Relaxed crystal structures

Hf5CuSb2 (I4/mcm), relaxed in r2SCAN:
{"group": "I4/mcm", "cell": {"a": 10.881, "c": 5.506}, "sites": [["Hf", "4b", 0, 0.5, 0.25], ["Hf", "16k", 0.0741, 0.211, 0], ["Cu", "4a", 0, 0, 0.25], ["Sb", "8h", 0.1644, 0.6644, 0]]}

Hf4CuAl2 (Cmmm), relaxed in r2SCAN:
{"group": "Cmmm", "cell": {"a": 5.309, "b": 8.99, "c": 5.377}, "sites": [["Hf", "4k", 0, 0, 0.256], ["Hf", "4j", 0, 0.3328, 0.5], ["Cu", "2b", 0.5, 0, 0], ["Al", "4e", 0.25, 0.25, 0]]}

Hf4CuZn2 (Cmmm), relaxed in r2SCAN:
{"group": "Cmmm", "cell": {"a": 5.162, "b": 8.942, "c": 5.427}, "sites": [["Hf", "4k", 0, 0, 0.2563], ["Hf", "4j", 0, 0.3339, 0.5], ["Cu", "2b", 0.5, 0, 0], ["Zn", "4e", 0.25, 0.25, 0]]}

Hf4CuSi2 (Cmmm), relaxed in r2SCAN:
{"group": "Cmmm", "cell": {"a": 5.172, "b": 8.847, "c": 5.271}, "sites": [["Hf", "4k", 0, 0, 0.255], ["Hf", "4j", 0, 0.3334, 0.5], ["Cu", "2b", 0.5, 0, 0], ["Si", "4e", 0.25, 0.25, 0]]}

Hf6CuAu (Pm-3), relaxed in r2SCAN:
{"group": "Pm-3", "cell": {"a": 5.408}, "sites": [["Hf", "6f", 0.2491, 0, 0.5], ["Cu", "1a", 0, 0, 0], ["Au", "1b", 0.5, 0.5, 0.5]]}

Hf4Cu2Al (Cmmm), relaxed in r2SCAN:
{"group": "Cmmm", "cell": {"a": 5.172, "b": 8.852, "c": 5.433}, "sites": [["Hf", "4k", 0, 0, 0.2551], ["Hf", "4j", 0, 0.3334, 0.5], ["Al", "2b", 0.5, 0, 0], ["Cu", "4e", 0.25, 0.25, 0]]}

Hf5CuAl2 (I4/mcm), relaxed in r2SCAN:
{"group": "I4/mcm", "cell": {"a": 10.856, "c": 5.24}, "sites": [["Hf", "4b", 0, 0.5, 0.25], ["Hf", "16k", 0.0773, 0.2143, 0], ["Cu", "4a", 0, 0, 0.25], ["Al", "8h", 0.1639, 0.6639, 0]]}

Hf4CuBe2 (Cmmm), relaxed in r2SCAN:
{"group": "Cmmm", "cell": {"a": 5.078, "b": 8.515, "c": 5.359}, "sites": [["Hf", "4k", 0, 0, 0.2485], ["Hf", "4j", 0, 0.3319, 0.5], ["Cu", "2b", 0.5, 0, 0], ["Be", "4e", 0.25, 0.25, 0]]}

Hf4CuIn2 (Cmmm), relaxed in r2SCAN:
{"group": "Cmmm", "cell": {"a": 5.53, "b": 9.291, "c": 5.471}, "sites": [["Hf", "4k", 0, 0, 0.2615], ["Hf", "4j", 0, 0.3353, 0.5], ["Cu", "2b", 0.5, 0, 0], ["In", "4e", 0.25, 0.25, 0]]}

Hf6Cu3Al4 (C2/m), relaxed in r2SCAN:
{"group": "C2/m", "cell": {"a": 8.914, "b": 5.253, "c": 10.013, "beta": 107.58}, "sites": [["Hf", "4i", 0.4517, 0, 0.3588], ["Hf", "4i", 0.1666, 0, 0.4986], ["Hf", "4i", 0.347, 0, 0.0497], ["Cu", "2a", 0, 0, 0], ["Cu", "4i", 0.9018, 0, 0.218], ["Al", "8j", 0.6536, 0.2494, 0.2175]]}
